Relaxed surfaces of MnCuRh4Ba4 (P2/m)

Miller indices refer to the conventional cell with roughly a = 7.6 Å, b = 4.4 Å, c = 9.2 Å, beta = 90.0°. A slab's termination, or an adsorbate's site, needn't be the most stable one. Unless it was free, the lattice is the bulk crystal's, which may come from another functional.

A (001) slab (16 Ba, 4 Cu, 4 Mn and 16 Rh atoms, net moment 0.3 μB), relaxed in r2SCAN:
40
Lattice="7.7313 0 0 0 8.9186 0 0 0 30.1249" pbc="T T F"
Ba 6.692 2.228 7.923
Ba 6.692 6.69 7.923
Ba 2.903 0 7.959
Ba 2.902 4.459 7.957
Rh 5.454 0 9.923
Rh 1.574 2.23 9.947
Rh 5.453 4.459 9.925
Rh 1.574 6.688 9.947
Mn 0.291 0 10.369
Cu 4.158 2.229 10.369
Mn 0.291 4.459 10.369
Cu 4.158 6.689 10.369
Rh 2.864 0 10.744
Rh 6.742 2.231 10.745
Rh 2.864 4.459 10.74
Rh 6.742 6.688 10.745
Ba 5.413 0 12.822
Ba 5.408 4.459 12.824
Ba 1.618 2.229 12.878
Ba 1.618 6.69 12.878
Ba 6.302 2.229 17.246
Ba 6.302 6.69 17.246
Ba 2.507 0 17.302
Ba 2.512 4.459 17.301
Rh 5.056 0 19.381
Rh 1.178 2.231 19.38
Rh 5.056 4.459 19.385
Rh 1.178 6.688 19.38
Mn 7.629 0 19.756
Cu 3.762 2.229 19.756
Mn 7.629 4.459 19.756
Cu 3.762 6.689 19.756
Rh 2.466 0 20.202
Rh 6.346 2.23 20.178
Rh 2.467 4.459 20.2
Rh 6.346 6.688 20.178
Ba 5.017 0 22.166
Ba 1.228 2.228 22.202
Ba 5.018 4.459 22.168
Ba 1.228 6.69 22.202
